Relaxed structures from a DFT study of a free-standing (112) film of 8 cation layers cut from tetragonal (P42/nmc) Hf0.5Zr0.5O2; indexed on a 3.6 × 3.6 × 5.2 Å cell, Hf and Zr in alternate planes, with 5 H2O taken up on each face per 37 Å² cell

They can include metastable forms, forms that only their symmetry keeps from distorting, and reference structures, such as a clean host or a free molecule. Many lattices were held, and may come from another functional. Learned potentials proposed many of the starting structures, and made any amorphous part.

A film (20 H, 8 Hf, 42 O and 8 Zr atoms), relaxed in r2SCAN+rVV10:
78
Lattice="5.0625 0 0 0 7.2434 0 0 0 35.2" pbc="T T F"
H 2.08 6.304 6.994
O 1.338 6.832 7.314
H 4.909 6.117 7.659
O 4.006 5.862 7.975
H 1.736 0.076 8.065
H 3.67 6.67 8.437
H 3.747 4.406 8.716
H 1.573 3.228 8.792
H 3.245 1.551 9.106
O 2.911 0.671 9.331
O 3.737 3.611 9.326
H 4.75 3.502 9.496
O 1.164 3.415 9.642
H 4.484 5.806 10.149
H 0.649 1.877 10.326
O 3.886 5.746 10.907
O 0.611 1.175 11.008
Hf 2.498 4.038 11.173
Zr 2.553 0.286 11.337
O 1.414 5.824 11.276
O 3.245 2.235 11.769
O 0.747 3.652 12.284
Zr 0.064 5.655 12.828
Hf 5.043 1.918 12.942
O 3.809 0.079 13.072
O 3.292 4.569 13.106
O 1.279 0.286 13.208
O 3.808 2.229 14.587
O 0.757 5.11 14.645
O 1.278 2.38 14.738
Hf 2.548 0.543 14.852
Zr 2.582 4.048 14.958
O 3.299 6.001 15.47
O 0.755 0.221 15.961
Zr 0.041 2.182 16.461
Hf 0.034 5.679 16.587
O 3.831 3.866 16.7
O 3.254 1.13 16.782
O 1.305 3.999 16.844
O 3.834 6.002 18.231
O 0.719 1.631 18.293
O 1.298 6.135 18.378
Hf 2.564 4.322 18.49
Zr 2.571 0.576 18.613
O 3.282 2.536 19.119
O 0.766 4.001 19.609
Zr 0.049 5.955 20.12
Hf 0.01 2.216 20.224
O 3.805 0.375 20.337
O 3.292 4.889 20.433
O 1.278 0.535 20.482
O 3.802 2.457 21.875
O 1.278 2.693 22.003
O 0.765 5.444 21.968
Hf 2.503 0.834 22.135
Zr 2.588 4.356 22.249
O 3.269 6.356 22.802
O 0.67 0.542 23.257
Zr 0.03 2.479 23.72
O 3.955 4.175 23.758
Hf 5.034 5.956 23.908
O 3.148 1.555 24.109
O 1.354 4.261 24.195
H 3.174 0.825 24.752
H 1.947 4.133 24.974
O 3.714 6.389 25.508
H 2.274 6.467 25.548
O 1.237 6.557 25.615
H 1.048 0.25 25.818
O 0.309 2.15 25.779
H 1.027 2.661 26.184
H 3.562 3.188 26.174
H 3.18 4.643 26.436
H 4.009 6.778 26.359
O 2.813 3.741 26.458
H 4.633 1.345 27.124
O 4.289 0.64 27.718
H 3.559 1.03 28.206

A film (20 H, 8 Hf, 42 O and 8 Zr atoms), relaxed in r2SCAN+rVV10:
78
Lattice="5.0625 0 0 0 7.2434 0 0 0 35.7" pbc="T T F"
H 2.376 5.557 6.977
O 2.563 5.845 7.872
H 2.513 5.034 8.487
O 4.819 2.648 8.933
H 1.601 6.806 8.918
H 4.489 1.735 8.968
H 3.559 6.845 9.005
H 4.028 3.178 9.163
H 1.596 3.496 9.238
O 2.358 3.983 9.588
O 1.301 0.13 9.661
H 0.274 0.029 9.757
O 3.901 7.188 9.847
H 0.585 2.3 10.465
H 4.443 5.535 10.593
O 1.161 2.191 11.258
O 4.434 4.824 11.258
Zr 2.555 0.444 11.462
O 3.647 2.204 11.648
Hf 2.537 3.902 11.67
O 1.861 5.831 12.048
O 4.35 0.051 12.561
Hf 5.028 2.042 13.136
Zr 0.049 5.576 13.236
O 1.744 0.907 13.438
O 1.282 3.683 13.384
O 3.815 3.934 13.486
O 4.279 1.521 14.928
O 1.277 5.86 14.919
O 3.806 6.033 15.06
Zr 2.535 4.158 15.166
Hf 2.504 0.423 15.276
O 1.796 2.357 15.788
O 4.351 3.873 16.255
Hf 5.046 5.812 16.762
Zr 5.042 2.074 16.894
O 1.248 0.227 16.997
O 3.778 0.376 17.135
O 1.799 4.733 17.118
O 1.246 2.391 18.565
O 4.331 5.277 18.58
O 3.779 2.541 18.7
Zr 2.511 0.694 18.804
Hf 2.515 4.199 18.936
O 1.819 6.139 19.442
O 4.327 0.41 19.909
Hf 5.034 2.344 20.423
Zr 0.004 5.853 20.532
O 1.275 3.977 20.638
O 1.747 1.246 20.772
O 3.81 4.15 20.78
O 1.284 6.075 22.213
O 4.274 1.857 22.261
O 3.813 6.326 22.313
Zr 2.58 4.431 22.462
Hf 2.496 0.723 22.563
O 1.817 2.714 23.137
O 4.392 4.177 23.649
Hf 0.005 6.105 24.028
O 1.114 0.561 24.051
Zr 0.022 2.321 24.238
O 3.691 0.572 24.442
O 1.902 5.183 24.44
H 1.912 4.473 25.107
H 3.115 0.464 25.235
H 2.801 2.734 25.942
O 1.365 2.816 25.854
O 3.828 2.636 26.036
O 4.888 6.022 26.11
H 4.125 6.509 26.46
H 1.497 6.826 26.536
H 1.956 1.025 26.734
H 1.023 3.159 26.695
O 2.288 0.113 26.768
H 4.126 3.201 26.781
H 5.04 4.971 27.212
O 0.024 4.16 27.827
H 4.907 4.449 28.723

A film (20 H, 8 Hf, 42 O and 8 Zr atoms), relaxed in r2SCAN+rVV10:
78
Lattice="5.0625 0 0 0 7.2434 0 0 0 35.4" pbc="T T F"
H 3.671 4.799 6.987
O 3.991 4.8 7.893
H 4.585 3.182 8.37
H 3.185 4.644 8.472
O 0.037 2.395 8.65
H 4.465 1.685 8.867
H 3.499 6.886 8.877
H 1.403 3.797 9.136
H 1.459 6.009 9.515
O 2.059 4.368 9.558
O 1.307 6.984 9.613
H 0.292 7.126 9.619
O 3.874 0.047 9.668
H 0.653 2.257 10.231
H 4.436 5.506 10.418
O 1.192 2.153 11.056
O 4.414 4.833 11.114
Zr 2.561 0.423 11.334
O 3.656 2.214 11.472
Hf 2.526 3.892 11.535
O 1.904 5.827 12.017
O 4.371 0.056 12.405
Hf 5.025 2.038 12.97
Zr 0.044 5.572 13.098
O 1.273 3.671 13.227
O 1.76 0.937 13.294
O 3.818 3.919 13.346
O 4.292 1.518 14.771
O 1.27 5.864 14.779
O 3.803 6.035 14.907
Zr 2.535 4.163 15.017
Hf 2.505 0.43 15.127
O 1.806 2.364 15.648
O 4.352 3.878 16.104
Hf 5.047 5.819 16.614
Zr 5.044 2.079 16.742
O 1.249 0.233 16.851
O 3.778 0.381 16.982
O 1.801 4.739 16.97
O 1.246 2.396 18.419
O 4.332 5.281 18.43
O 3.78 2.544 18.548
Zr 2.512 0.699 18.657
Hf 2.515 4.202 18.786
O 1.819 6.143 19.293
O 4.336 0.413 19.751
Hf 5.035 2.346 20.273
Zr 0.004 5.858 20.383
O 1.271 3.984 20.492
O 1.759 1.257 20.629
O 3.802 4.156 20.621
O 4.288 1.837 22.106
O 1.285 6.098 22.055
O 3.803 6.347 22.172
Zr 2.574 4.444 22.302
Hf 2.493 0.735 22.429
O 1.835 2.717 22.992
O 4.432 4.188 23.383
O 1.123 0.559 23.928
Hf 5.055 6.124 23.864
Zr 0.028 2.348 24.067
O 3.721 0.62 24.344
O 1.881 5.183 24.286
H 1.903 4.509 24.982
H 3.183 0.516 25.17
O 1.342 2.726 25.732
H 2.822 2.889 25.782
O 3.837 3.031 25.788
O 4.589 5.647 25.842
H 3.989 4.007 25.885
H 3.933 6.218 26.265
H 1.932 1.086 26.534
H 0.966 3.129 26.523
O 2.567 0.377 26.752
H 0.653 5.371 26.928
H 2.053 6.833 27.032
O 1.458 5.216 27.508
H 1.135 5.215 28.413

A film (20 H, 8 Hf, 42 O and 8 Zr atoms), relaxed in r2SCAN+rVV10:
78
Lattice="5.0625 0 0 0 7.2434 0 0 0 35.6" pbc="T T F"
H 3.649 4.819 7.007
O 3.967 4.814 7.914
H 4.555 3.189 8.383
H 3.159 4.653 8.489
O 0.005 2.401 8.659
H 4.432 1.693 8.879
H 3.472 6.891 8.893
H 1.376 3.797 9.148
H 1.43 6.012 9.525
O 2.032 4.369 9.572
O 1.279 6.988 9.621
H 0.265 7.13 9.63
O 3.846 0.053 9.683
H 0.623 2.259 10.245
H 4.409 5.509 10.433
O 1.162 2.155 11.07
O 4.385 4.836 11.13
Zr 2.532 0.426 11.347
O 3.626 2.217 11.489
Hf 2.496 3.895 11.55
O 1.873 5.831 12.029
O 4.34 0.058 12.421
Hf 4.997 2.041 12.986
Zr 0.016 5.575 13.114
O 1.244 3.673 13.242
O 1.73 0.938 13.309
O 3.789 3.923 13.362
O 4.263 1.522 14.787
O 1.243 5.865 14.795
O 3.775 6.038 14.924
Zr 2.507 4.165 15.034
Hf 2.477 0.433 15.142
O 1.778 2.367 15.663
O 4.324 3.881 16.122
Hf 5.019 5.821 16.63
Zr 5.016 2.082 16.76
O 1.222 0.235 16.866
O 3.751 0.385 16.999
O 1.774 4.742 16.988
O 1.218 2.399 18.432
O 4.306 5.284 18.448
O 3.752 2.548 18.567
Zr 2.484 0.702 18.672
Hf 2.49 4.206 18.803
O 1.795 6.146 19.311
O 4.303 0.418 19.774
Hf 5.009 2.351 20.289
Zr 5.041 5.861 20.4
O 1.251 3.985 20.505
O 1.723 1.254 20.638
O 3.786 4.156 20.648
O 4.25 1.864 22.127
O 1.259 6.083 22.079
O 3.788 6.333 22.178
Zr 2.555 4.438 22.327
Hf 2.472 0.73 22.429
O 1.792 2.721 23.003
O 4.367 4.184 23.514
O 1.09 0.568 23.917
Hf 5.043 6.112 23.893
Zr 5.06 2.328 24.105
O 3.667 0.579 24.308
O 1.877 5.19 24.305
H 1.888 4.48 24.971
H 3.091 0.469 25.101
O 1.343 2.822 25.719
H 2.777 2.742 25.808
O 3.805 2.644 25.904
O 4.865 6.028 25.975
H 4.101 6.513 26.325
H 1.475 6.832 26.397
O 2.265 0.119 26.631
H 1.933 1.031 26.597
H 1.003 3.172 26.559
H 4.103 3.206 26.65
H 5.028 4.979 27.076
O 0.017 4.168 27.691
H 4.942 4.462 28.593

A film (20 H, 8 Hf, 42 O and 8 Zr atoms), relaxed in r2SCAN+rVV10:
78
Lattice="5.0625 0 0 0 7.2434 0 0 0 35.4" pbc="T T F"
H 1.386 1.218 6.983
O 1.086 1.203 7.896
H 0.534 6.804 8.37
H 1.905 1.046 8.455
O 0.034 6.006 8.643
H 1.584 3.244 8.917
H 0.681 5.316 8.881
H 3.716 0.214 9.105
O 3.047 0.772 9.526
H 3.629 2.414 9.514
O 3.78 3.388 9.632
H 4.794 3.521 9.655
O 1.225 3.641 9.718
H 4.44 5.847 10.212
H 0.643 1.904 10.462
O 3.903 5.74 11.037
O 0.663 1.21 11.14
Hf 2.54 4.045 11.344
Zr 2.593 0.277 11.526
O 1.448 5.831 11.466
O 3.228 2.223 12.015
O 0.763 3.654 12.432
Zr 0.09 5.651 12.982
Hf 0.005 1.93 13.105
O 3.839 0.069 13.237
O 3.322 4.576 13.273
O 1.3 0.298 13.365
O 3.844 2.231 14.759
O 0.787 5.117 14.803
O 1.308 2.388 14.899
Hf 2.573 0.55 15.015
Zr 2.612 4.054 15.123
O 3.324 6.008 15.636
O 0.782 0.228 16.12
Zr 0.071 2.188 16.624
Hf 0.064 5.685 16.747
O 3.279 1.137 16.944
O 3.862 3.873 16.865
O 1.336 4.004 17.004
O 3.867 6.009 18.394
O 0.748 1.632 18.455
O 1.331 6.14 18.536
Hf 2.596 4.328 18.652
Zr 2.603 0.581 18.775
O 3.313 2.541 19.28
O 0.794 4.005 19.764
Zr 0.081 5.959 20.277
Hf 0.042 2.22 20.384
O 3.84 0.382 20.501
O 1.314 0.539 20.639
O 3.319 4.897 20.596
O 3.832 2.472 22.033
O 0.792 5.439 22.126
O 1.309 2.702 22.163
Hf 2.537 0.84 22.294
Zr 2.623 4.361 22.417
O 3.294 6.359 22.968
O 0.697 0.548 23.384
Zr 0.062 2.494 23.873
O 3.98 4.183 23.934
Hf 0.01 5.969 24.055
O 3.194 1.561 24.259
O 1.373 4.274 24.362
H 3.176 0.865 24.936
H 1.909 4.168 25.188
O 3.759 6.376 25.681
H 2.265 6.496 25.744
O 1.251 6.628 25.766
H 1.098 0.358 25.884
O 0.516 1.998 25.873
H 1.186 2.554 26.293
H 3.211 4.706 26.517
H 4.122 6.77 26.482
O 2.564 4.017 26.756
H 4.433 1.732 26.945
H 3.063 3.22 27.031
O 3.613 1.581 27.504
H 3.914 1.566 28.417

A film (20 H, 8 Hf, 42 O and 8 Zr atoms), relaxed in r2SCAN+rVV10:
78
Lattice="5.0625 0 0 0 7.2434 0 0 0 35.2" pbc="T T F"
H 2.121 6.315 6.987
O 1.384 6.847 7.31
H 4.964 6.136 7.686
O 4.065 5.879 8.011
H 1.785 0.086 8.064
H 3.715 6.691 8.453
H 3.761 4.409 8.729
H 1.577 3.226 8.799
H 3.254 1.563 9.122
O 2.921 0.681 9.339
O 3.744 3.614 9.337
H 4.758 3.503 9.508
O 1.169 3.415 9.649
H 4.477 5.809 10.148
H 0.653 1.88 10.332
O 3.886 5.75 10.914
O 0.613 1.178 11.014
Hf 2.501 4.042 11.182
Zr 2.555 0.289 11.343
O 1.415 5.827 11.282
O 3.246 2.238 11.777
O 0.748 3.655 12.291
Zr 0.066 5.659 12.833
Hf 5.045 1.921 12.948
O 3.81 0.082 13.079
O 3.293 4.573 13.114
O 1.28 0.289 13.215
O 3.81 2.232 14.594
O 1.279 2.383 14.744
O 0.758 5.113 14.651
Hf 2.549 0.546 14.858
Zr 2.584 4.051 14.964
O 3.3 6.004 15.477
O 0.756 0.224 15.967
Zr 0.043 2.185 16.468
Hf 0.036 5.682 16.593
O 3.833 3.869 16.707
O 3.256 1.133 16.788
O 1.307 4.001 16.85
O 3.836 6.005 18.238
O 0.722 1.632 18.299
O 1.3 6.137 18.384
Hf 2.566 4.325 18.496
Zr 2.573 0.578 18.618
O 3.285 2.538 19.124
O 0.769 4.003 19.615
Zr 0.051 5.957 20.126
Hf 0.012 2.218 20.23
O 3.808 0.377 20.342
O 3.294 4.89 20.44
O 1.28 0.537 20.488
O 3.804 2.459 21.881
O 1.28 2.695 22.01
O 0.768 5.445 21.974
Hf 2.505 0.836 22.141
Zr 2.59 4.357 22.256
O 3.272 6.358 22.807
O 0.673 0.544 23.264
Zr 0.033 2.481 23.726
O 3.957 4.177 23.764
Hf 5.036 5.958 23.914
O 3.15 1.557 24.115
O 1.356 4.263 24.201
H 3.176 0.826 24.758
H 1.949 4.136 24.981
O 3.715 6.39 25.513
H 2.275 6.469 25.554
O 1.238 6.559 25.622
H 1.05 0.253 25.824
O 0.313 2.152 25.785
H 1.03 2.663 26.191
H 3.561 3.191 26.178
H 3.182 4.647 26.438
H 4.011 6.779 26.365
O 2.814 3.745 26.461
H 4.635 1.348 27.131
O 4.29 0.643 27.725
H 3.561 1.033 28.213

A film (20 H, 8 Hf, 42 O and 8 Zr atoms), relaxed in r2SCAN+rVV10:
78
Lattice="5.0625 0 0 0 7.2434 0 0 0 34.6" pbc="T T F"
H 3.185 5.866 7.014
O 2.52 5.276 7.383
H 3.034 4.656 7.934
H 0.95 6.016 7.998
O 0.177 6.514 8.338
H 1.478 3.271 8.539
H 3.453 0.304 8.58
H 0.586 7.241 8.832
O 2.904 0.874 9.132
H 3.464 2.442 9.064
O 3.68 3.424 9.172
H 4.711 3.494 9.267
O 1.113 3.455 9.41
H 4.464 5.829 9.824
H 0.668 1.951 10.111
O 3.867 5.736 10.604
O 0.598 1.192 10.733
Hf 2.478 4.051 10.951
Zr 2.556 0.296 11.095
O 1.411 5.839 11.059
O 3.187 2.238 11.607
O 0.716 3.657 12.039
Zr 0.046 5.66 12.577
Hf 5.027 1.922 12.704
O 3.8 0.074 12.822
O 3.273 4.585 12.864
O 1.262 0.297 12.965
O 3.8 2.232 14.352
O 0.742 5.12 14.396
O 1.265 2.389 14.495
Hf 2.531 0.551 14.607
Zr 2.567 4.056 14.716
O 3.283 6.01 15.227
O 0.741 0.23 15.717
Zr 0.027 2.189 16.22
Hf 0.02 5.688 16.341
O 3.24 1.136 16.539
O 3.817 3.875 16.457
O 1.292 4.008 16.598
O 0.709 1.637 18.05
O 3.822 6.008 17.99
O 1.285 6.142 18.133
Hf 2.551 4.329 18.247
Zr 2.559 0.583 18.369
O 3.272 2.543 18.873
O 0.752 4.007 19.364
Zr 0.036 5.96 19.875
Hf 0 2.223 19.981
O 3.797 0.384 20.094
O 1.27 0.541 20.237
O 3.274 4.898 20.193
O 3.794 2.477 21.622
O 0.743 5.433 21.725
O 1.27 2.701 21.768
Hf 2.496 0.853 21.886
Zr 2.579 4.356 22.012
O 3.248 6.361 22.552
O 0.656 0.538 22.983
Zr 0.026 2.479 23.494
O 3.943 4.18 23.531
Hf 5.01 5.968 23.638
O 3.13 1.584 23.855
O 1.337 4.282 23.985
H 3.2 0.825 24.479
H 1.934 4.188 24.764
O 3.647 6.564 25.181
H 2.183 6.526 25.323
O 1.152 6.595 25.418
H 0.935 0.333 25.526
O 0.374 1.904 25.458
H 3.126 2.781 25.768
H 0.923 2.475 26.009
H 4.012 6.749 26.052
O 2.711 3.509 26.256
H 3.481 4.012 26.596
H 0.508 5.365 26.658
O 5.053 4.751 27.211
H 0.651 4.16 27.586
